Relaxed structures: Fm-3m LaS(100) on Im-3m Mo(100)

5 cells of LaS(100) on 9 of Mo(100), with [031] along [001]; the film is strained by +1.8% and +1.8% in the plane and −0.6% along its normal. The learned potential PET-MAD placed the film on the substrate, for up to three pairs of terminations. DFT then relaxed up to 6 Å on each side of the interface, with the rest of the substrate held and the rest of the film rigid, and the same atoms of each slab alone.

The interface (20 La, 72 Mo and 20 S atoms), relaxed in r2SCAN+rVV10:
112
Lattice="9.4465 0 0 0 9.4465 0 0 0 35.84" pbc="T T F"
Mo 1.584 1.579 6.932
Mo 4.733 1.579 6.932
Mo 7.882 1.579 6.932
Mo 1.584 4.728 6.932
Mo 4.733 4.728 6.932
Mo 7.882 4.728 6.932
Mo 1.584 7.877 6.932
Mo 4.733 7.877 6.932
Mo 7.882 7.877 6.932
Mo 0.003 0 8.284
Mo 3.152 0 8.284
Mo 6.301 0 8.284
Mo 0.003 3.149 8.284
Mo 3.152 3.149 8.284
Mo 6.301 3.149 8.284
Mo 0.003 6.298 8.284
Mo 3.152 6.298 8.284
Mo 6.301 6.298 8.284
Mo 1.577 1.576 9.944
Mo 4.725 1.576 9.944
Mo 7.874 1.576 9.944
Mo 1.577 4.724 9.944
Mo 4.725 4.724 9.944
Mo 7.874 4.724 9.944
Mo 1.577 7.873 9.944
Mo 4.725 7.873 9.944
Mo 7.874 7.873 9.944
Mo 0 0 11.477
Mo 3.149 0 11.477
Mo 6.298 0 11.477
Mo 0 3.149 11.477
Mo 3.149 3.149 11.477
Mo 6.298 3.149 11.477
Mo 0 6.298 11.477
Mo 3.149 6.298 11.477
Mo 6.298 6.298 11.477
Mo 1.576 1.576 13.078
Mo 4.721 1.573 13.077
Mo 7.874 1.576 13.09
Mo 1.579 4.721 13.077
Mo 4.724 4.718 13.077
Mo 7.872 4.72 13.089
Mo 1.579 7.87 13.089
Mo 4.722 7.871 13.09
Mo 7.874 7.871 13.078
Mo 0.017 0.012 14.585
Mo 6.287 0.013 14.586
Mo 3.149 3.148 14.578
Mo 6.303 3.149 14.604
Mo 9.444 3.147 14.605
Mo 0.014 6.28 14.586
Mo 3.15 6.301 14.604
Mo 6.284 6.285 14.587
Mo 3.151 9.441 14.606
Mo 7.87 7.873 16.145
Mo 1.564 1.552 16.206
Mo 4.742 1.557 16.202
Mo 1.56 4.731 16.204
Mo 4.739 4.737 16.201
Mo 7.898 1.587 16.264
Mo 7.853 4.707 16.268
Mo 1.594 7.844 16.263
Mo 4.715 7.891 16.27
Mo 3.154 3.142 17.507
Mo 9.311 6.312 17.626
Mo 6.315 6.425 17.635
Mo 9.441 9.298 17.621
Mo 6.435 9.445 17.63
Mo 3.035 0.067 17.717
Mo 6.227 3.025 17.711
Mo 0.086 3.264 17.717
Mo 3.279 6.209 17.713
S 7.913 7.816 19.411
La 8.749 1.262 20.012
La 3.198 3.095 20.039
La 7.1 4.936 20.003
La 1.35 6.993 20.01
La 5.024 8.636 20.005
S 2.283 0.292 20.122
S 6 2.172 20.092
S 0.389 4.001 20.122
S 4.106 5.903 20.098
La 7.925 7.811 22.939
La 2.256 0.247 22.97
S 8.876 1.189 22.976
La 6.041 2.142 22.962
S 3.203 3.086 22.965
La 0.361 4.033 22.968
S 6.973 4.987 22.973
La 4.146 5.927 22.962
S 1.303 6.858 22.976
S 5.102 8.761 22.972
S 2.256 0.252 25.884
La 8.872 1.195 25.896
S 6.035 2.142 25.884
La 3.204 3.085 25.896
S 0.367 4.031 25.884
La 6.983 4.974 25.896
S 4.145 5.92 25.884
La 1.315 6.863 25.896
S 7.924 7.81 25.884
La 5.093 8.753 25.896
La 2.257 0.25 28.667
La 6.036 2.139 28.667
La 0.368 4.029 28.667
La 4.146 5.918 28.667
La 7.925 7.807 28.667
S 8.871 1.196 28.908
S 3.203 3.086 28.908
S 6.981 4.975 28.908
S 1.313 6.864 28.908
S 5.092 8.754 28.908

The strained slab of Fm-3m LaS(100) alone (20 La and 20 S atoms), relaxed in r2SCAN+rVV10:
40
Lattice="9.4465 0 0 0 9.4465 0 0 0 22.4" pbc="T T F"
S 2.268 0.248 6.705
S 6.047 2.137 6.705
S 0.379 4.026 6.705
S 4.157 5.915 6.705
S 7.936 7.805 6.705
La 8.88 1.192 6.943
La 3.212 3.081 6.943
La 6.991 4.971 6.943
La 1.323 6.86 6.943
La 5.102 8.749 6.943
La 2.268 0.248 9.72
La 6.047 2.137 9.72
La 0.379 4.026 9.72
La 4.158 5.915 9.72
La 7.936 7.805 9.72
S 8.881 1.192 9.751
S 3.213 3.081 9.751
S 6.992 4.971 9.751
S 1.324 6.86 9.751
S 5.103 8.749 9.751
S 2.267 0.248 12.646
S 6.045 2.137 12.646
S 0.377 4.026 12.646
S 4.156 5.916 12.646
S 7.935 7.805 12.646
La 8.883 1.191 12.658
La 3.215 3.08 12.658
La 6.993 4.969 12.658
La 1.325 6.859 12.658
La 5.104 8.748 12.658
La 2.268 0.245 15.429
La 6.046 2.135 15.429
La 0.379 4.024 15.429
La 4.157 5.913 15.429
La 7.936 7.802 15.429
S 8.881 1.192 15.669
S 3.214 3.081 15.669
S 6.992 4.97 15.669
S 1.324 6.859 15.669
S 5.103 8.749 15.669
